Relaxed structures from a DFT study of an extra H atom in amorphous Cu50Zr50

They can include metastable forms, forms that only their symmetry keeps from distorting, and reference structures, such as a clean host or a free molecule. Many lattices were held, and may come from another functional. Learned potentials proposed many of the starting structures, and made any amorphous part.

A cell of the glass with one added H atom (50 Cu, 1 H and 50 Zr atoms), relaxed in r2SCAN:
101
Lattice="12.0254 -0.0586 -0.1859 -0.0579 12.0572 -0.0387 -0.1866 -0.0387 11.9878" pbc="T T T"
Cu 8.63 3.454 0.141
Zr 8.742 0.756 0.193
Cu 6.316 2.771 0.234
Cu 11.581 0.368 0.294
Cu 5.771 7.138 0.332
Cu 3.877 1.95 0.354
Zr 3.946 4.788 0.509
Cu 1.213 8.78 0.609
Cu 3.405 7.356 0.702
Cu 4.095 9.573 0.654
Zr 8.676 7.934 0.841
Zr 1.283 2.836 1.047
Zr 1.163 5.91 1.206
Zr 2.038 11.359 1.201
Cu 10.473 2.226 1.648
Zr 10.361 4.851 1.565
Zr 6.041 0.329 1.719
Cu 8.07 10.575 1.739
Zr 7.175 5.304 1.796
Zr 11.143 10.062 1.805
Cu 11.36 7.442 1.984
Cu 7.803 2.641 2.306
Zr 6.049 8.775 2.423
Zr 5.131 3.133 2.577
Cu 3.112 1.287 2.736
Cu 4.164 10.738 2.789
Zr 2.241 8.489 2.966
Zr 0.248 0.748 3.207
Zr 9.097 0.587 3.41
Cu 11.842 3.48 3.451
Zr 4.619 6.288 3.478
Zr 2.434 4.255 3.57
Zr 9.29 6.646 3.675
Cu 9.262 3.678 3.978
Cu 11.326 8.645 4.052
Cu 6.522 10.982 4.06
Cu 2.112 11.136 4.098
Zr 8.876 9.649 4.184
Cu 6.748 1.655 4.427
Zr 0.397 6.339 4.46
Cu 11.024 11.053 4.679
Zr 4.433 0.353 4.879
Cu 1.978 1.873 4.884
Zr 6.604 4.3 4.933
Cu 4.253 2.865 5.051
Zr 4.385 9.115 5.092
Zr 7.017 7.547 5.366
Cu 2.738 6.871 5.497
Cu 10.828 4.659 5.597
Zr 11.058 1.884 5.669
Cu 1.113 3.907 5.917
Zr 1.129 9.335 5.896
Cu 8.637 5.466 6.026
Cu 0.972 0.021 6.186
Zr 8.168 0.071 6.203
Cu 8.445 2.917 6.382
Zr 10.302 7.751 6.507
Cu 4.945 6.772 6.687
Cu 5.853 10.867 6.688
Cu 3.184 10.973 6.675
Zr 3.718 4.502 6.964
Cu 8.273 9.532 7.007
Zr 5.844 1.898 7.223
Zr 10.704 10.909 7.372
Zr 2.527 1.658 7.623
Zr 0.943 5.954 7.685
Zr 6.626 4.924 8.035
Zr 3.073 8.335 8.001
Cu 9.751 1.526 8.05
Cu 0.153 3.273 8.083
Zr 9.914 4.539 8.133
Cu 8.277 6.981 8.06
Cu 0.25 8.751 8.429
Zr 6.101 8.775 8.354
Cu 1.495 10.963 8.446
H 4.325 1.282 8.457
Cu 0.054 0.945 8.604
Zr 4.355 11.365 9.031
Cu 10.897 6.893 9.147
Zr 7.674 11.537 9.081
Zr 7.835 2.602 9.574
Zr 9.123 8.86 9.623
Zr 4.186 5.952 9.699
Zr 4.583 2.822 9.83
Cu 10.193 0.063 10.009
Zr 1.773 3.941 10.114
Cu 6.788 7.208 10.313
Zr 1.521 7.223 10.471
Cu 4.328 8.476 10.473
Zr 1.717 0.877 10.643
Zr 10.809 2.61 10.575
Cu 2.443 10.013 10.63
Zr 8.859 5.652 10.664
Zr -0.171 10.304 10.682
Cu 11.56 5.188 10.786
Cu 6.084 0.705 10.872
Cu 6.286 4.815 11.019
Zr 6.422 9.924 11.37
Cu 10.911 7.642 11.543
Cu 4.03 11.673 11.634
Cu 9.346 10.374 11.68

A cell of the glass with one added H atom (50 Cu, 1 H and 50 Zr atoms), relaxed in r2SCAN:
101
Lattice="11.9052 -0.1047 -0.1003 -0.1056 11.7879 -0.0798 -0.1024 -0.0806 12.3897" pbc="T T T"
Cu 3.961 1.774 -0.005
Zr 9.488 4.805 0.168
Cu 5.362 6.696 0.172
Cu 3.621 8.726 0.315
Cu 9.155 2.103 0.609
Zr 7.997 7.425 0.577
Cu 6.929 4.811 0.771
Zr 6.581 1.821 0.881
Zr 7.921 10.599 0.867
Zr 2.21 3.608 0.997
Zr 1.97 10.955 1.096
Zr 10.802 0.132 1.161
Zr 10.701 8.822 1.261
Cu 5.816 8.67 1.594
Zr 4.814 11.263 1.595
Zr 0.331 6.219 1.837
Cu 1.075 1.524 2.091
Zr 3.49 6.562 2.1
Zr 11.12 3.319 2.318
Cu 1.513 8.609 2.252
Cu 9.697 6.106 2.443
Cu 3.583 1.606 2.517
Zr 5.012 3.906 2.575
Cu 8.586 0.881 2.788
Cu 3.805 9.178 2.85
Zr 8.077 3.618 3.182
Zr 6.494 6.559 3.161
Cu 8.698 8.264 3.209
Cu 0.181 10.891 3.15
Cu 9.699 10.514 3.498
Zr 6.951 10.156 3.644
Zr 2.063 4.21 3.769
Cu 11.046 1.025 3.917
Zr 11.386 8.324 4.137
Cu 1.845 7.044 4.186
Cu 4.071 11.176 4.244
Zr 5.93 1.524 4.339
Cu 1.971 9.917 4.374
Zr 1.977 0.916 4.524
Cu 11.626 5.432 4.509
Cu 4.102 5.75 4.748
Cu 10.404 3.229 4.848
Zr 9.037 6.111 4.921
Zr 3.987 8.305 5.391
Zr 8.766 0.466 5.524
Zr 6.367 4.534 5.471
Cu 6.601 7.729 5.616
Cu 0.781 3.425 5.852
Cu 8.396 3.034 6.076
Zr 5.871 10.768 6.128
Zr 11.538 10.814 6.069
Cu 1.284 8.561 6.204
Zr 8.857 9.082 6.221
Cu 4.157 0.926 6.546
Cu 11.189 1.595 6.482
Zr 3.662 3.446 6.476
Cu 11.078 7.227 6.585
Zr 1.749 5.948 6.654
Cu 1.732 1.413 7.102
Zr 10.366 4.735 7.174
Zr 2.64 10.673 7.228
Cu 7.971 6.698 7.384
Zr 5.232 6.146 7.557
Zr 6.483 1.879 7.705
Cu 7.643 11.094 7.881
Cu 7.848 4.343 8.134
Cu 2.802 8.043 8.056
Zr 5.433 8.957 8.34
Zr 9.567 1.759 8.517
Cu 9.889 10.638 8.461
Zr 0.592 3.295 8.601
Zr 0.205 8.952 8.665
Cu 9.939 7.05 8.831
Cu 8.015 8.77 8.816
Cu 5.092 11.534 8.846
Cu 3.116 4.708 8.89
Cu 5.501 3.985 8.998
H 2.326 11.639 9.045
Zr 0.41 0.215 9.264
Zr 3.307 1.723 9.43
Zr 0.669 6.083 9.549
Cu 10.077 4.584 9.843
Zr 7.416 6.281 10.105
Zr 3.867 7.112 10.188
Zr 7.537 -0.026 10.442
Zr 2.904 10.207 10.368
Cu 5.636 1.869 10.482
Zr 7.938 3.084 10.593
Cu 2.038 3.685 10.813
Cu 10.055 0.158 10.871
Zr 9.437 9.252 10.9
Zr 6.012 9.024 11.237
Cu 10.445 6.803 11.269
Zr 11.261 2.424 11.369
Cu 4.968 11.556 11.402
Zr 4.812 4.214 11.506
Cu 0.073 10.647 11.451
Cu 1.612 1.042 11.679
Zr 0.973 8.184 11.767
Cu 0.128 4.987 11.87
Cu 2.49 5.868 12.054

A cell of the glass after its guest was taken out (50 Cu and 50 Zr atoms), relaxed in r2SCAN:
100
Lattice="11.9052 -0.1047 -0.1003 -0.1056 11.7879 -0.0798 -0.1024 -0.0806 12.3897" pbc="T T T"
Cu 3.947 1.763 -0.013
Zr 9.485 4.805 0.175
Cu 5.367 6.7 0.163
Cu 3.64 8.773 0.313
Cu 9.144 2.111 0.625
Zr 8.01 7.428 0.59
Cu 6.922 4.814 0.763
Zr 6.566 1.83 0.881
Zr 7.917 10.602 0.865
Zr 2.204 3.605 0.998
Zr 1.966 10.976 1.072
Zr 10.792 0.14 1.16
Zr 10.721 8.83 1.253
Cu 5.824 8.674 1.587
Zr 4.808 11.266 1.607
Zr 0.341 6.223 1.829
Cu 1.07 1.524 2.102
Zr 3.482 6.57 2.073
Zr 11.127 3.329 2.322
Cu 1.528 8.628 2.251
Cu 9.715 6.111 2.445
Cu 3.582 1.615 2.517
Zr 5.01 3.919 2.569
Cu 8.576 0.88 2.792
Cu 3.823 9.174 2.872
Cu 0.186 10.895 3.145
Zr 8.067 3.624 3.179
Zr 6.476 6.576 3.173
Cu 8.708 8.269 3.199
Cu 9.703 10.517 3.496
Zr 6.956 10.154 3.641
Zr 2.075 4.216 3.771
Cu 11.045 1.027 3.913
Zr 11.388 8.313 4.131
Cu 1.85 7.046 4.181
Zr 5.924 1.53 4.349
Cu 4.07 11.181 4.254
Cu 1.969 9.919 4.38
Zr 1.979 0.924 4.529
Cu 11.621 5.428 4.503
Cu 4.103 5.761 4.748
Cu 10.397 3.228 4.846
Zr 9.031 6.115 4.911
Zr 3.962 8.31 5.421
Zr 8.764 0.467 5.528
Zr 6.364 4.537 5.476
Cu 6.587 7.732 5.635
Cu 0.78 3.417 5.843
Zr 11.541 10.812 6.049
Cu 8.394 3.034 6.079
Zr 5.873 10.763 6.13
Cu 1.274 8.556 6.208
Zr 8.861 9.081 6.214
Cu 11.19 1.591 6.474
Zr 3.666 3.447 6.489
Cu 4.16 0.917 6.561
Cu 11.066 7.224 6.587
Zr 1.737 5.939 6.657
Cu 1.74 1.405 7.109
Zr 10.362 4.729 7.174
Zr 2.635 10.676 7.287
Cu 7.989 6.69 7.378
Zr 5.244 6.157 7.567
Zr 6.492 1.874 7.708
Cu 7.638 11.086 7.893
Cu 7.856 4.338 8.143
Cu 2.794 8.029 8.061
Zr 5.424 8.979 8.35
Cu 9.89 10.639 8.447
Zr 9.583 1.744 8.521
Zr 0.602 3.298 8.589
Zr 0.206 8.961 8.666
Cu 9.947 7.05 8.84
Cu 8.013 8.759 8.807
Cu 5.083 11.542 8.849
Cu 3.12 4.709 8.912
Cu 5.509 3.987 8.988
Zr 0.441 0.202 9.238
Zr 3.292 1.666 9.43
Zr 0.67 6.078 9.554
Cu 10.079 4.584 9.846
Zr 7.434 6.278 10.112
Zr 3.877 7.123 10.188
Zr 2.878 10.234 10.337
Zr 7.537 -0.019 10.449
Cu 5.627 1.863 10.483
Zr 7.936 3.079 10.6
Cu 2.027 3.637 10.811
Cu 10.065 0.145 10.858
Zr 9.425 9.247 10.899
Zr 6.033 9.021 11.234
Cu 10.455 6.805 11.278
Zr 11.24 2.422 11.358
Cu 0.069 10.646 11.444
Cu 4.965 11.535 11.414
Zr 4.804 4.211 11.489
Cu 1.598 1.04 11.649
Zr 0.997 8.185 11.761
Cu 0.121 4.971 11.868
Cu 2.482 5.842 12.021

A cell of the glass with one added H atom (50 Cu, 1 H and 50 Zr atoms), relaxed in r2SCAN:
101
Lattice="11.993 0.1095 0.2835 0.109 12.251 -0.2361 0.2829 -0.2398 11.8482" pbc="T T T"
Zr 8.133 7.692 0.153
Zr 11.735 8.382 0.461
Zr 4.146 2.748 0.703
Cu 2.163 0.237 0.788
Cu 8.601 3.759 0.804
Zr 0.982 5.433 0.835
Cu 10.225 5.932 0.892
Zr 6.323 10.606 1.086
Zr 6.972 1.489 1.307
Zr 9.431 10.35 1.372
Cu 3.58 10.311 1.488
Cu 1.032 10.406 1.534
Cu 2.371 8.064 1.551
Cu 4.356 0.291 1.925
Zr 3.956 5.619 1.86
Cu 0.127 0.926 1.967
Cu 9.637 0.84 2.075
Cu 6.37 6.544 2.11
Zr 10.876 3.434 2.171
Cu 6.363 3.89 2.229
Cu 4.897 8.45 2.369
Cu 9.821 7.859 2.518
Zr 1.757 3.078 2.812
Zr 8.603 5.521 2.948
Cu 8.327 2.715 3.278
Cu 11.341 5.928 3.349
Zr 2.194 12.114 3.251
Cu 1.739 6.294 3.361
Zr 7.367 8.731 3.437
Cu 11.224 11.453 3.357
Cu 4.325 3.356 3.497
Zr 12.108 8.732 3.54
Cu 5.191 10.686 3.629
Zr 8.1 11.936 3.607
Zr 3.029 9.042 4.118
Zr 5.328 1.103 4.154
Cu 4.829 6.995 4.399
Cu 9.84 9.768 4.373
Zr 10.825 1.671 4.584
Zr 6.391 4.812 4.747
Cu 9.51 4.169 5.075
Zr 0.177 4.248 5.167
Zr 3.15 4.973 5.291
Zr 9.852 7.066 5.327
Cu 3.699 11.529 5.522
Zr 2.454 1.862 5.609
Cu 7.063 7.273 5.682
Cu 5.353 9.086 5.664
Zr 7.834 2.051 5.798
Zr 0.887 7.338 5.784
Zr 0.877 10.602 5.776
Cu 5.119 2.965 6.012
Cu 8.152 9.467 6.007
Zr 6.511 11.477 6.19
Zr 9.754 11.87 6.28
Cu 3.315 7.919 6.671
Cu 12.026 1.229 6.804
Zr 5.073 6.07 7.248
Zr 8.191 5.461 7.318
H 11.684 4.017 7.449
Zr 10.63 9.031 7.375
Cu 1.91 0.162 7.717
Cu 2.167 5.624 7.71
Zr 9.939 2.883 7.813
Cu 3.712 3.679 7.763
Zr 4.521 1.026 7.92
Zr 3.656 10.232 7.95
Zr 11.202 5.901 8.052
Zr 6.621 8.691 8.102
Zr 1.215 2.991 8.297
Cu 8.605 10.606 8.339
Cu 7.806 0.94 8.394
Zr 6.468 3.446 8.475
Zr 1.293 7.913 8.849
Cu 0.91 10.511 8.768
Cu 6.382 11.41 8.933
Cu 8.858 7.563 9.097
Cu 4.074 7.698 9.183
Zr 11.157 0.526 9.258
Cu 6.496 6.278 9.546
Cu 8.773 5.142 9.909
Cu 3.635 2.284 9.951
Cu 1.052 5.315 9.954
Cu 2.128 0.134 10.061
Zr 3.833 4.889 10.24
Cu 5.277 9.639 10.242
Zr 10.508 9.599 10.211
Cu 8.539 2.559 10.317
Cu 6.236 1.711 10.44
Cu 10.759 6.747 10.491
Cu 7.688 9.516 10.51
Zr 8.621 12.063 10.647
Zr 10.939 3.897 10.754
Zr 4.71 12.055 10.853
Zr 2.602 9.696 10.991
Cu 2.531 6.993 11.107
Zr 1.398 2.305 11.544
Zr 6.669 4.557 11.611
Zr 5.178 7.52 11.654
Zr 11.986 11.664 11.711
Cu 10.329 1.595 11.791
